Relaxed structures from a DFT study of these cases:
- B on Si's site with added H near the interface of amorphous SiO2 on amorphous InGaZnO4 (model 2)
- B on Si's site near the interface of amorphous SiO2 on amorphous InGaZnO4 (model 2)

They can include metastable forms and reference structures, such as a clean host or a free molecule. Learned potentials proposed many of the starting structures, and made any amorphous part.

A periodic cell (BGa20In20O150Si34Zn20, charge -1), relaxed in HSE06:
245
Lattice="11 0 0 0 11 0 0 0 26.7144" pbc="T T T"
O 6.996 1.381 0.126
In 8.389 5.694 0.055
In 0.069 9.027 0.093
O 3.584 9.079 0.146
Zn 9.07 1.12 0.2
O 7.28 3.881 0.5
Zn 10.732 3.501 0.626
O 6.755 6.867 0.733
O 6.865 9.439 0.933
Zn 5.926 0.108 0.998
O 9.812 10.532 0.977
Ga 2.595 10.552 1.127
Zn 2.74 7.578 1.246
O 9.846 7.825 1.344
O 9.517 2.373 1.733
Zn 2.364 2.593 1.727
O 4.028 6.256 1.714
O 4.276 0.03 1.847
O 1.515 9.19 1.818
O 0.986 4.067 2.05
O 9.071 5.311 2.053
O 1.679 0.878 2.171
Zn 10.776 6.495 2.345
In 8.576 9.199 2.259
Zn 10.606 0.747 2.434
In 7.921 3.421 2.573
In 5.784 6.646 2.606
O 3.584 3.363 2.92
O 1.565 6.835 2.921
In 2.918 5.269 3.231
O 6.627 2.006 3.371
O 7.518 7.628 3.439
Ga 4.584 10.286 3.542
O 8.973 10.821 3.484
O 6.79 5.06 3.664
Ga 1.681 8.581 3.65
O 3.57 8.774 3.748
Ga 8.526 5.963 3.807
O 6.386 10.2 3.805
In 0.114 3.601 3.871
Zn 4.82 2.398 4.039
O 0.149 1.616 4.233
Ga 7.441 0.65 4.343
Zn 1.929 0.827 4.321
O 9.159 4.023 4.362
O 4.488 6.291 4.423
O 10.135 6.644 4.374
O 3.894 0.633 4.58
O 0.941 9.998 4.626
O 1.573 4.65 5.077
Zn 6.908 8.653 5.125
Zn 10.07 0.029 5.169
Ga 5.742 5.145 5.361
O 4.533 3.696 5.53
Ga 3.753 7.726 5.49
O 1.826 7.763 5.526
O 8.597 1.31 5.648
O 8.457 9.481 5.945
O 5.078 9.007 5.998
In 0.275 6.346 6.109
O 6.657 6.716 6.148
O 2.311 1.827 6.244
Ga 2.782 3.623 6.152
O 6.142 1.008 6.445
In 8.973 3.257 6.368
O 6.993 4.201 6.482
Ga 1.133 9.485 6.473
In 4.329 0.062 6.637
O 0.017 10.973 6.936
O 9.523 5.339 7.046
O 3.994 6.648 7.042
Zn 7.843 0.449 7.319
O 10.851 3.064 7.303
O 2.738 9.808 7.273
Ga 0.857 1.538 7.386
Ga 7.721 5.784 7.364
O 10.912 8.303 7.407
Zn 6.171 2.686 7.519
Zn 5.558 7.737 7.545
Ga 9.09 8.794 7.474
O 2.861 4.079 7.908
O 1.074 6.071 8.142
O 8.117 2.344 8.155
O 8.195 7.437 8.334
Ga 2.988 5.918 8.379
Zn 10.928 4.542 8.583
O 8.482 10.14 8.633
O 4.27 0.604 8.715
Zn 3.356 2.453 8.92
O 1.536 1.518 9.077
O 7.162 5.305 9.118
O 5.434 8.762 9.094
O 5.419 2.995 9.248
Ga 0.698 7.806 9.22
In 3.505 9.675 9.258
O 2.589 7.668 9.515
Zn 10.058 10.555 9.726
Ga 8.633 2.859 9.815
O 4.131 5.689 9.853
Ga 8.679 6.296 9.856
O 0.741 9.636 9.896
Ga 5.658 4.634 10.021
O 9.527 4.524 10.06
O 9.87 1.471 10.249
O 10.291 7.217 10.215
In 7.145 9.113 10.171
Ga 0.641 1.984 10.579
In 4.981 1.209 10.891
O 3.451 2.564 10.891
O 0.922 3.794 10.904
O 6.518 10.89 11.027
Ga 3.575 6.946 11.18
O 7.796 7.26 11.199
O 3.56 10.472 11.206
O 7.645 2.527 11.289
O 8.981 9.792 11.311
Ga 2.578 3.832 11.776
O 5.896 4.812 11.824
In 1.494 10.132 11.797
Zn 10.517 4.684 11.945
In 8.224 0.64 11.953
O 5.077 7.743 12.018
O 0.848 1.101 12.15
O 2.44 8.146 12.183
O 2.858 5.592 12.303
In 9.549 8.043 12.312
Zn 6.811 3.402 12.818
O 10.561 6.336 12.841
In 6.599 6.476 12.838
In 4.08 9.316 12.996
O 5.58 1.902 13.065
Zn 1.246 7.053 13.239
O 0.142 9.108 13.334
O 2.402 3.354 13.529
O 10.281 3.62 13.698
O 7.896 4.774 13.762
O 2.347 10.304 13.809
O 8.685 0.981 13.857
O 8.001 7.779 13.871
O 5.371 10.435 13.976
In 0.707 2.058 14.087
In 3.269 5.01 14.35
Si 5.358 0.974 14.397
O 5.106 6.12 14.471
Si 0.928 9.962 14.538
Si 9.156 4.294 14.681
O 0.186 0.278 14.973
O 1.98 6.493 15.087
O 4.016 1.474 15.181
Si 8.111 0.509 15.275
O 6.598 1.109 15.437
Si 7.905 8.348 15.392
O 8.168 9.908 15.422
O 3.857 8.172 15.575
O 8.566 3.207 15.724
O 9.792 5.396 15.718
Si 5.102 7.127 15.754
O 1.239 8.926 15.763
O 1.584 2.641 15.859
O 6.412 7.994 15.907
Si 2.322 7.783 16.03
Si 3.103 2.367 16.144
O 3.893 3.896 16.202
O 8.903 7.67 16.468
O 8.866 1.078 16.611
B 8.689 2.401 16.812
O 4.872 6.171 17.035
Si 9.352 6.23 17.033
Si 4.745 4.612 17.425
O 3.189 1.798 17.648
O 6.16 3.895 17.598
O 2.388 7.531 17.608
O 8.143 5.529 17.869
O 8.535 2.899 18.079
O 10.533 6.42 18.129
O 0.761 0.73 18.43
Si 7.548 4.128 18.414
Si 2.049 1.702 18.772
O 3.95 4.515 18.809
O 1.453 3.135 19.227
Si 2.574 7.869 19.168
O 9.881 9.745 19.304
O 3.026 9.386 19.48
Si 10.882 0.011 19.586
Si 10.864 6.576 19.709
O 3.71 6.936 19.797
O 1.191 7.471 19.882
O 2.905 1.024 19.978
O 7.27 4.133 20.004
Si 3.842 5.386 20.172
O 9.971 1.105 20.381
O 0.073 5.093 20.357
O 9.736 7.423 20.519
Si 2.587 10.546 20.53
Si 1.235 3.977 20.586
O 0.991 10.446 20.641
Si 9.326 8.979 20.659
O 2.584 4.787 20.974
O 5.167 5.327 21.043
O 7.739 9.037 21.019
Si 6.516 4.536 21.376
Si 9.436 0.585 21.822
O 0.968 2.891 21.757
O 7.816 0.532 21.929
O 9.857 9.976 21.883
O 3.24 10.424 21.977
O 6.039 3.239 22.222
O 7.443 5.516 22.225
O 5.707 9.87 22.347
Si 7.295 10.009 22.266
O 10.072 1.53 22.96
Si 4.448 10.617 23.005
Si 0.494 2.287 23.169
O 4.901 1.134 23.292
O 9.692 5.018 23.403
O 8.881 7.424 23.394
Si 8.329 5.9 23.508
Si 5.396 2.636 23.559
O 7.894 9.738 23.758
O 1.425 1.24 24.005
O 4.055 3.394 24.134
O 0.527 3.501 24.216
O 1.003 6.022 24.293
Si 8.929 8.672 24.42
O 3.975 9.964 24.394
Si 10.839 4.914 24.507
O 6.527 2.761 24.723
O 3.272 7.402 24.782
O 7.591 5.623 24.885
O 10.361 9.174 24.883
Si 2.138 6.404 25.379
Si 4.063 8.694 25.378
O 5.639 8.333 25.473
Si 1.27 1.299 25.637
Si 3.539 3.542 25.66
O 8.218 8.157 25.813
O 2.869 4.995 25.863
O 10.272 4.915 26.044
O 10.846 1.841 26.178
O 2.429 2.417 26.202
Si 6.409 2.84 26.341
O 1.625 10.858 26.265
O 4.815 3.155 26.618
O 1.393 7.16 26.592
Si 6.795 8.224 26.564

A periodic cell (BGa20In20O150Si34Zn20, charge +1), relaxed in HSE06:
245
Lattice="11 0 0 0 11 0 0 0 26.7144" pbc="T T T"
O 6.988 1.374 0.132
In 0.042 9.027 0.056
O 3.578 9.05 0.127
Zn 9.041 1.134 0.191
O 7.254 3.872 0.513
Zn 10.737 3.5 0.602
O 6.723 6.825 0.712
Zn 5.907 0.05 0.898
O 6.877 9.404 0.889
O 9.792 10.546 0.964
Ga 2.586 10.526 1.094
Zn 2.724 7.575 1.23
O 9.845 7.863 1.352
O 9.533 2.39 1.741
Zn 2.366 2.59 1.717
O 4.015 6.266 1.744
O 4.275 0.009 1.79
O 1.516 9.177 1.81
O 1.002 4.088 2.02
O 9.066 5.335 2.028
O 1.68 0.865 2.141
In 8.569 9.227 2.246
Zn 10.775 6.508 2.289
Zn 10.607 0.752 2.392
In 7.936 3.44 2.566
In 5.785 6.663 2.594
O 3.496 3.34 3.031
O 1.533 6.837 2.956
In 2.89 5.28 3.217
O 6.641 2.043 3.376
O 7.504 7.651 3.437
Ga 4.588 10.264 3.471
O 8.961 10.824 3.507
Ga 1.68 8.594 3.629
O 6.794 5.09 3.657
In 0.114 3.617 3.822
Ga 8.542 5.999 3.774
O 3.573 8.758 3.752
O 6.382 10.202 3.79
Zn 4.844 2.402 4.016
Zn 1.95 0.832 4.235
O 0.181 1.64 4.206
Ga 7.413 0.676 4.364
O 9.185 4.074 4.365
O 10.112 6.709 4.402
O 3.898 0.625 4.503
O 4.462 6.266 4.48
O 0.963 10.007 4.614
Zn 10.108 0.111 5.11
O 1.568 4.673 5.083
Zn 6.913 8.688 5.108
Ga 5.786 5.167 5.333
Ga 3.741 7.715 5.506
O 8.634 1.37 5.617
O 4.631 3.66 5.602
O 1.824 7.787 5.576
O 5.048 9.017 5.997
Ga 2.817 3.633 6.078
In 0.284 6.359 6.089
O 8.345 9.587 6.072
O 2.35 1.843 6.204
O 6.663 6.783 6.16
O 6.173 1.006 6.283
In 9.007 3.285 6.365
In 4.352 0.054 6.507
O 7.072 4.289 6.454
Ga 1.13 9.504 6.458
O 0.001 10.988 6.889
O 9.559 5.377 7.108
Zn 7.867 0.449 7.243
O 3.972 6.727 7.162
Ga 0.868 1.542 7.307
Zn 6.152 2.736 7.274
O 10.869 3.077 7.32
Ga 7.759 5.871 7.342
O 2.719 9.908 7.283
Zn 5.577 7.79 7.529
O 10.912 8.355 7.47
Ga 9.114 8.902 7.538
O 2.878 4.098 7.845
O 8.056 2.335 8.126
O 1.081 6.126 8.2
Ga 2.953 5.883 8.4
O 8.274 7.496 8.391
O 4.421 0.659 8.591
Zn 10.901 4.572 8.574
O 8.434 10.213 8.73
Zn 3.334 2.459 8.792
O 1.631 1.47 8.973
O 5.523 3.104 9.077
O 7.061 5.484 9.092
O 5.435 8.841 9.066
In 3.525 9.761 9.19
Ga 0.626 7.825 9.257
O 2.553 7.785 9.654
Ga 8.59 2.753 9.811
Ga 8.653 6.281 9.868
Ga 5.642 4.702 9.953
O 3.926 5.521 10.049
Zn 9.909 10.691 9.953
O 9.989 1.618 10.1
O 9.417 4.476 10.102
In 7.136 9.13 10.144
O 0.483 9.57 10.064
O 10.35 7.013 10.334
In 5.277 1.39 10.404
Ga 0.728 2.143 10.385
O 1.131 3.962 10.652
O 3.644 2.625 10.756
O 3.399 10.629 11.07
O 7.41 2.172 11.176
Ga 3.401 7.2 11.25
O 7.798 7.297 11.205
O 6.09 10.675 11.314
Ga 2.89 4.156 11.408
O 8.757 9.858 11.45
Zn 10.807 5.007 11.665
O 6.058 4.814 11.801
O 5.065 7.878 11.817
In 1.459 10.187 11.807
O 0.903 1.194 11.909
O 2.671 5.851 12.305
In 9.513 8.062 12.352
In 7.673 0.435 12.46
O 2.577 8.474 12.489
In 4.43 9.721 12.629
Zn 6.816 3.349 12.725
In 6.444 6.639 12.719
O 10.598 6.389 12.962
O 3.039 3.479 13.171
O 0.102 9.191 13.35
O 10.93 3.63 13.407
Zn 1.277 7.216 13.351
O 6.264 1.762 13.59
In 1.534 2.079 13.62
O 8.034 7.389 13.909
O 8.299 4.149 13.987
O 1.89 10.96 13.96
O 8.285 10.719 14.188
In 3.31 5.127 14.297
O 5.29 10.467 14.259
O 5.148 6.269 14.422
Si 9.904 4.013 14.539
Si 0.751 10.035 14.623
Si 5.521 0.956 14.809
O 8.69 2.913 14.812
O 4.081 1.649 15.132
O 2.061 6.564 15.113
O 10.633 10.93 15.356
O 1.7 2.786 15.503
Si 8.057 7.694 15.521
Si 9.073 10.496 15.534
O 3.934 8.292 15.651
O 1.365 8.999 15.691
Si 5.165 7.258 15.752
O 10.317 4.806 15.861
O 6.524 8.073 15.888
O 9.059 8.896 15.865
Si 3.141 2.516 16.1
Si 2.419 7.855 16.054
O 6.332 1.079 16.203
O 3.896 4.032 16.187
O 8.434 6.427 16.44
O 8.507 0.316 16.797
B 7.426 1.107 17.011
O 4.907 6.283 17.006
Si 9.483 5.423 17.145
Si 4.768 4.737 17.41
O 6.202 4.068 17.504
O 3.02 1.887 17.552
O 2.378 7.566 17.616
O 8.736 4.239 17.927
O 7.481 1.913 18.113
O 10.429 6.199 18.191
O 0.677 0.757 18.412
Si 7.399 3.481 18.428
Si 1.969 1.722 18.754
O 3.946 4.566 18.762
O 1.401 3.152 19.238
Si 2.531 7.859 19.194
O 9.872 9.725 19.297
O 2.975 9.373 19.504
Si 10.829 0.02 19.594
Si 10.815 6.503 19.75
O 3.657 6.927 19.843
O 1.118 7.443 19.828
O 2.902 1.017 19.872
O 7.153 3.755 19.992
Si 3.856 5.374 20.172
O 9.892 1.095 20.381
O 0.09 5.077 20.481
O 9.681 7.392 20.495
Si 2.563 10.575 20.512
Si 1.25 3.951 20.64
Si 9.295 8.957 20.647
O 0.967 10.513 20.64
O 5.237 5.293 20.948
O 2.634 4.72 20.985
O 7.707 9.031 20.994
Si 6.49 4.372 21.338
Si 9.403 0.556 21.839
O 1.002 2.827 21.773
O 9.838 9.948 21.868
O 7.788 0.5 21.976
O 3.222 10.505 21.952
O 7.511 5.315 22.121
O 5.903 3.17 22.239
O 5.667 9.846 22.333
Si 7.257 9.971 22.267
O 10.069 1.496 22.962
Si 4.413 10.584 23.012
Si 0.495 2.241 23.182
O 8.821 7.335 23.328
O 4.88 1.067 23.412
O 9.714 4.96 23.372
Si 8.318 5.789 23.436
Si 5.331 2.59 23.609
O 7.858 9.647 23.746
O 1.414 1.191 24.024
O 3.99 3.349 24.174
O 0.538 3.459 24.228
O 1.001 5.981 24.299
O 3.892 9.862 24.344
Si 8.898 8.567 24.375
Si 10.838 4.872 24.494
O 6.481 2.763 24.745
O 7.562 5.516 24.806
O 3.28 7.308 24.819
O 10.327 9.073 24.844
Si 2.114 6.349 25.409
O 5.633 8.319 25.449
Si 4.046 8.633 25.362
Si 1.238 1.258 25.648
Si 3.499 3.498 25.702
O 8.205 8.03 25.78
O 2.812 4.937 25.932
O 10.245 4.891 26.024
O 10.822 1.821 26.183
O 2.407 2.353 26.244
O 1.567 10.802 26.261
Si 6.378 2.829 26.359
Si 6.787 8.176 26.535
O 1.364 7.128 26.608
O 4.782 3.124 26.662
In 8.348 5.656 26.698

A periodic cell (BGa20HIn20O150Si34Zn20, charge +2), relaxed in r2SCAN:
246
Lattice="11 0 0 0 11 0 0 0 26.7144" pbc="T T T"
In 8.358 5.705 -0.001
In 0.032 9.046 0.089
Zn 9.042 1.176 0.212
O 7.006 1.412 0.162
O 3.557 9.054 0.173
O 7.263 3.902 0.514
Zn 10.744 3.528 0.589
O 6.714 6.86 0.734
Zn 5.9 0.115 0.93
O 6.838 9.448 0.91
Ga 2.583 10.53 1.114
O 9.767 10.589 1.06
Zn 2.676 7.58 1.243
O 9.791 7.903 1.383
Zn 2.366 2.559 1.668
O 3.951 6.237 1.679
O 4.26 0.055 1.811
O 9.563 2.424 1.791
O 1.473 9.197 1.826
O 1.033 4.076 2.005
O 9.081 5.351 2.048
O 1.655 0.86 2.201
Zn 10.713 6.543 2.329
In 8.474 9.233 2.314
Zn 10.567 0.75 2.47
In 7.892 3.432 2.565
In 5.723 6.643 2.572
O 1.496 6.85 2.912
O 3.515 3.306 2.96
In 2.825 5.236 3.166
O 6.613 2.02 3.406
O 7.464 7.633 3.457
Ga 4.588 10.252 3.473
O 6.756 5.062 3.621
Ga 1.621 8.596 3.647
O 8.975 10.861 3.554
O 3.532 8.761 3.717
In 0.054 3.608 3.772
Ga 8.497 5.981 3.803
O 6.4 10.187 3.767
Zn 4.805 2.384 4.002
O 0.13 1.616 4.219
Zn 1.926 0.858 4.313
O 9.139 4.052 4.38
O 4.43 6.241 4.4
O 10.079 6.71 4.403
O 3.879 0.608 4.517
Ga 7.331 0.687 4.478
O 0.883 10.019 4.628
O 1.534 4.651 5.042
Zn 6.9 8.648 5.13
Zn 10.055 0.006 5.186
Ga 5.73 5.137 5.306
Ga 3.715 7.7 5.439
O 1.782 7.78 5.53
O 4.569 3.626 5.593
O 8.657 1.309 5.695
O 5.044 8.997 5.952
O 8.387 9.538 6.036
Ga 2.755 3.633 6.094
In 0.226 6.329 6.123
O 6.628 6.731 6.118
O 6.207 0.956 6.232
O 2.279 1.829 6.185
In 9.018 3.275 6.403
O 7.033 4.226 6.388
In 4.352 0.015 6.521
Ga 1.091 9.464 6.469
O 10.98 10.979 6.916
O 3.954 6.668 7.019
O 9.523 5.322 7.108
Zn 6.108 2.714 7.24
O 2.688 9.893 7.249
Zn 7.864 0.419 7.348
Ga 7.714 5.803 7.321
Ga 0.861 1.516 7.383
O 10.849 3.038 7.418
O 10.863 8.322 7.442
Zn 5.542 7.728 7.502
Ga 9.036 8.83 7.578
O 2.788 4.099 7.862
O 7.968 2.308 8.132
O 1.042 6.081 8.17
Ga 2.941 5.947 8.349
O 8.168 7.408 8.358
O 4.401 0.644 8.57
Zn 10.99 4.499 8.712
Zn 3.343 2.51 8.843
O 8.345 10.129 8.754
O 1.667 1.463 9.04
O 5.36 3.082 8.982
O 5.387 8.787 9.015
O 7.146 5.252 9.057
Ga 0.633 7.819 9.231
In 3.49 9.721 9.178
O 2.541 7.743 9.527
Ga 8.547 2.704 9.832
O 4.118 5.734 9.805
Ga 8.667 6.171 9.829
Ga 5.625 4.66 9.94
O 0.461 9.586 10.02
Zn 9.778 10.575 10.031
O 9.932 1.513 10.073
O 9.44 4.383 10.158
O 10.283 7.076 10.222
In 6.962 8.927 10.326
In 5.253 1.332 10.44
Ga 0.656 1.999 10.467
O 3.675 2.667 10.811
O 1.007 3.828 10.756
O 3.428 10.614 11.043
O 7.299 2.148 11.108
Ga 3.646 7.064 11.123
O 7.842 7.112 11.2
O 6.049 10.617 11.309
O 8.669 9.753 11.509
Ga 2.688 3.93 11.631
In 1.496 10.131 11.747
O 5.904 4.733 11.759
O 5.261 7.85 11.818
Zn 10.544 4.645 11.907
O 0.844 1.127 12.053
O 2.934 5.684 12.231
In 9.596 7.976 12.261
O 2.647 8.269 12.25
In 7.563 0.379 12.496
Zn 6.888 3.373 12.728
In 4.319 9.609 12.719
O 10.752 6.317 12.764
In 6.66 6.41 12.814
Zn 1.42 7.062 13.193
O 0.223 9.045 13.3
O 2.542 3.398 13.383
O 6.133 1.813 13.52
O 10.342 3.55 13.607
O 8.009 4.716 13.622
O 8.974 0.872 13.806
O 8.123 7.66 13.848
O 2.319 10.508 13.773
In 0.884 2.09 13.871
O 5.516 10.425 14.125
In 3.407 5.048 14.272
O 5.215 6.223 14.393
Si 1.029 9.865 14.491
Si 9.189 4.156 14.624
Si 5.484 0.932 14.726
O 0.059 0.076 14.998
O 2.115 6.508 15.043
O 4.01 1.478 15.137
Si 9.404 0.16 15.167
O 8.696 9.725 15.339
Si 8.108 8.229 15.373
O 8.489 3.041 15.567
O 3.979 8.213 15.642
O 1.563 2.524 15.707
O 9.843 5.188 15.712
Si 5.247 7.202 15.726
O 1.38 8.915 15.739
O 6.555 8.103 15.844
O 6.456 1.016 16.031
Si 2.459 7.76 16.047
Si 3.089 2.38 16.1
O 3.863 3.92 16.123
O 9.222 1.002 16.526
O 8.967 7.452 16.482
B 8.66 2.235 16.664
H 6.238 0.475 16.794
O 5.042 6.154 16.941
Si 9.388 6.003 17.051
Si 4.704 4.638 17.388
O 3.12 1.859 17.613
O 2.451 7.476 17.616
O 6.023 3.797 17.69
O 8.143 5.289 17.809
O 8.345 2.64 17.927
O 10.534 6.22 18.168
O 0.726 0.729 18.417
Si 7.488 3.926 18.392
O 3.751 4.657 18.663
Si 2.007 1.709 18.776
O 1.407 3.134 19.24
Si 2.56 7.863 19.188
O 9.856 9.733 19.301
O 2.991 9.394 19.462
Si 10.847 0.01 19.59
Si 10.848 6.524 19.739
O 1.142 7.48 19.837
O 2.904 1.021 19.941
O 3.676 6.961 19.899
O 7.363 3.918 20.004
Si 3.825 5.381 20.121
O 9.927 1.096 20.39
O 0.106 5.09 20.474
O 9.694 7.389 20.495
Si 2.563 10.553 20.524
Si 1.257 3.953 20.63
O 0.966 10.469 20.645
Si 9.297 8.953 20.657
O 5.255 5.228 20.787
O 2.646 4.714 20.991
O 7.705 9.016 21.021
Si 6.546 4.444 21.308
Si 9.408 0.559 21.838
O 0.998 2.839 21.779
O 9.833 9.945 21.89
O 7.787 0.508 21.963
O 3.202 10.443 21.979
O 5.982 3.232 22.228
O 7.437 5.471 22.155
Si 7.248 9.983 22.27
O 5.658 9.852 22.361
O 10.06 1.498 22.979
Si 4.404 10.61 23.02
Si 0.486 2.251 23.18
O 4.866 1.12 23.337
O 9.661 4.954 23.381
O 8.889 7.375 23.392
Si 8.302 5.851 23.458
Si 5.355 2.631 23.57
O 7.834 9.678 23.768
O 1.411 1.202 24.035
O 4.012 3.389 24.161
O 0.522 3.47 24.238
O 0.961 6.013 24.291
Si 8.893 8.633 24.408
O 3.907 9.95 24.409
Si 10.812 4.884 24.482
O 6.491 2.766 24.739
O 7.538 5.581 24.834
O 3.233 7.37 24.828
O 10.304 9.202 24.896
Si 2.078 6.382 25.4
Si 4.026 8.676 25.381
O 5.609 8.334 25.467
Si 1.232 1.272 25.652
Si 3.501 3.532 25.685
O 8.202 8.088 25.816
O 2.784 4.963 25.912
O 10.239 4.908 26.031
O 10.813 1.83 26.212
O 2.409 2.371 26.249
Si 6.382 2.862 26.349
O 1.552 10.822 26.298
O 1.317 7.152 26.612
Si 6.768 8.214 26.55
O 4.785 3.16 26.657

A periodic cell (BGa20HIn20O150Si34Zn20), relaxed in r2SCAN:
246
Lattice="11 0 0 0 11 0 0 0 26.7144" pbc="T T T"
In 8.423 5.755 0.043
In 0.054 9.058 0.082
Zn 9.091 1.177 0.225
O 7.048 1.428 0.159
O 3.58 9.073 0.155
O 7.311 3.929 0.505
Zn 10.782 3.537 0.6
O 6.74 6.884 0.732
O 6.864 9.47 0.912
Zn 5.959 0.158 0.999
O 9.806 10.576 1.003
Ga 2.606 10.547 1.105
Zn 2.708 7.583 1.234
O 9.805 7.859 1.331
Zn 2.412 2.587 1.696
O 4 6.263 1.694
O 4.289 0.059 1.807
O 9.592 2.44 1.778
O 1.502 9.203 1.811
O 1.066 4.101 2.004
O 1.692 0.886 2.148
O 9.107 5.353 2.07
In 8.547 9.255 2.283
Zn 10.622 0.758 2.436
Zn 10.747 6.566 2.354
In 7.934 3.453 2.574
In 5.759 6.685 2.594
O 1.526 6.861 2.938
O 3.578 3.351 2.958
In 2.872 5.268 3.184
O 6.642 2.023 3.362
O 7.504 7.66 3.458
Ga 4.602 10.277 3.482
O 8.965 10.858 3.539
O 6.784 5.09 3.64
Ga 1.666 8.613 3.638
O 3.57 8.771 3.723
In 0.092 3.634 3.781
Ga 8.527 6.006 3.821
O 6.403 10.205 3.773
Zn 4.852 2.408 4.016
O 0.191 1.66 4.223
Zn 1.963 0.862 4.258
Ga 7.395 0.691 4.435
O 9.177 4.101 4.395
O 4.459 6.28 4.431
O 10.1 6.753 4.428
O 3.908 0.64 4.51
O 0.956 10.042 4.61
Zn 10.11 0.133 5.136
O 1.568 4.677 5.056
Zn 6.91 8.692 5.128
Ga 5.761 5.174 5.324
Ga 3.739 7.735 5.472
O 4.606 3.665 5.587
O 1.81 7.805 5.554
O 8.658 1.394 5.653
O 5.051 9.037 5.982
Ga 2.796 3.645 6.088
In 0.263 6.366 6.136
O 6.644 6.784 6.143
O 8.34 9.6 6.086
O 2.36 1.839 6.203
O 6.2 0.993 6.253
In 9.04 3.312 6.414
O 7.056 4.277 6.419
In 4.346 0.072 6.536
Ga 1.111 9.517 6.458
O 0.002 0.012 6.909
O 3.983 6.721 7.072
O 9.541 5.386 7.157
Zn 7.898 0.454 7.29
Ga 0.894 1.552 7.335
Zn 6.154 2.73 7.265
Ga 7.718 5.854 7.345
O 2.705 9.91 7.277
O 10.905 3.1 7.387
Zn 5.557 7.809 7.538
O 10.893 8.367 7.465
Ga 9.077 8.879 7.566
O 2.833 4.119 7.851
O 8.032 2.342 8.124
O 1.087 6.142 8.199
Ga 2.972 5.933 8.357
O 8.163 7.497 8.392
O 4.427 0.639 8.62
Zn 0.007 4.554 8.705
Zn 3.381 2.523 8.837
O 8.43 10.193 8.765
O 1.694 1.472 8.99
O 5.436 3.07 9.025
O 7.122 5.34 9.082
O 5.394 8.821 9.099
In 3.466 9.783 9.225
Ga 0.664 7.87 9.266
O 2.574 7.796 9.627
Ga 8.558 2.751 9.817
Ga 8.675 6.221 9.839
Ga 5.617 4.66 9.944
O 4.061 5.687 9.869
O 9.946 1.571 10.05
Zn 9.921 10.629 9.993
O 0.578 9.627 10.095
O 9.433 4.438 10.162
O 10.288 7.136 10.222
In 7.127 9.017 10.197
Ga 0.681 2.075 10.361
In 5.258 1.349 10.481
O 1.014 3.912 10.675
O 3.674 2.691 10.824
O 7.364 2.164 11.15
O 3.473 10.682 11.126
Ga 3.584 7.092 11.16
O 7.844 7.172 11.212
O 6.165 10.621 11.354
O 8.783 9.809 11.485
Ga 2.694 3.997 11.568
O 5.898 4.707 11.772
O 5.232 7.729 11.847
O 0.848 1.207 11.921
Zn 10.583 4.713 11.888
In 1.527 10.221 11.913
O 2.851 5.751 12.253
In 9.604 7.984 12.264
O 2.674 8.41 12.416
In 7.774 0.451 12.457
In 4.554 9.571 12.563
Zn 6.835 3.345 12.764
O 10.732 6.342 12.829
In 6.658 6.388 12.807
Zn 1.396 7.128 13.249
O 2.48 3.438 13.317
O 0.148 9.056 13.368
O 6.209 1.689 13.536
O 10.321 3.561 13.568
O 7.971 4.718 13.632
In 0.89 2.078 13.788
O 8.043 7.741 13.843
O 9.149 0.724 13.93
O 1.649 0.015 14.027
O 5.272 10.366 14.244
In 3.353 5.01 14.269
O 5.224 6.044 14.444
Si 9.19 4.175 14.594
Si 5.384 0.895 14.721
Si 0.727 9.874 14.681
O 3.937 1.602 14.967
O 2.097 6.45 15.079
Si 9.145 0.046 15.39
Si 7.998 8.232 15.39
O 8.522 3.023 15.525
O 8.06 9.84 15.462
O 1.575 8.918 15.634
O 1.468 2.55 15.676
O 9.8 5.22 15.697
O 4.045 8.094 15.659
O 10.602 10.434 15.664
Si 5.226 7.007 15.779
Si 2.995 2.348 16.04
Si 2.512 7.711 16.03
O 6.585 7.775 16.005
O 6.158 0.997 16.147
O 3.771 3.869 16.18
O 9.112 7.593 16.371
H 6.487 0.176 16.52
O 8.905 1.003 16.667
B 8.632 2.329 16.697
O 4.88 6.055 17.03
Si 9.384 6.115 16.989
Si 4.678 4.509 17.417
O 3.059 1.723 17.515
O 6.098 3.793 17.56
O 2.397 7.478 17.608
O 8.068 5.51 17.746
O 8.495 2.905 17.93
O 10.516 6.257 18.137
Si 7.498 4.103 18.335
O 0.694 0.67 18.395
Si 1.991 1.636 18.718
O 3.894 4.415 18.803
O 1.419 3.075 19.188
Si 2.559 7.797 19.179
O 9.849 9.677 19.306
O 3.018 9.309 19.514
Si 10.842 10.954 19.582
Si 10.838 6.486 19.716
O 3.684 6.846 19.8
O 2.901 0.96 19.879
O 7.279 4.116 19.939
O 1.158 7.401 19.863
Si 3.819 5.294 20.17
O 9.934 1.05 20.378
O 0.053 5.014 20.389
O 9.701 7.346 20.503
Si 2.574 10.511 20.515
Si 1.216 3.89 20.576
O 0.975 10.416 20.624
Si 9.299 8.908 20.67
O 2.568 4.69 20.981
O 5.163 5.239 21.012
O 7.71 8.974 21.031
Si 6.541 4.495 21.34
O 0.958 2.776 21.722
Si 9.413 0.527 21.829
O 7.79 0.48 21.924
O 9.842 9.915 21.886
O 3.217 10.476 21.971
O 6.096 3.196 22.21
O 7.453 5.499 22.184
O 5.662 9.833 22.339
Si 7.253 9.961 22.266
O 10.054 1.472 22.97
Si 4.427 10.618 23.009
Si 0.481 2.232 23.16
O 4.93 1.119 23.312
O 9.695 4.993 23.368
O 8.896 7.405 23.38
Si 8.332 5.878 23.482
Si 5.434 2.626 23.559
O 7.85 9.698 23.761
O 1.423 1.203 24.008
O 4.089 3.395 24.128
O 0.535 3.479 24.175
O 1.008 6.01 24.272
Si 8.919 8.656 24.409
O 3.932 9.964 24.393
Si 10.846 4.894 24.471
O 6.56 2.767 24.73
O 3.268 7.39 24.798
O 7.598 5.604 24.867
O 10.341 9.198 24.869
Si 2.124 6.39 25.381
Si 4.054 8.694 25.377
O 5.637 8.352 25.457
Si 1.275 1.285 25.637
Si 3.558 3.536 25.654
O 8.218 8.125 25.808
O 2.852 4.974 25.866
O 10.282 4.91 26.015
O 10.86 1.858 26.188
O 2.461 2.385 26.194
Si 6.442 2.88 26.347
O 1.599 10.832 26.263
O 4.839 3.174 26.626
O 1.363 7.148 26.591
Si 6.789 8.24 26.556
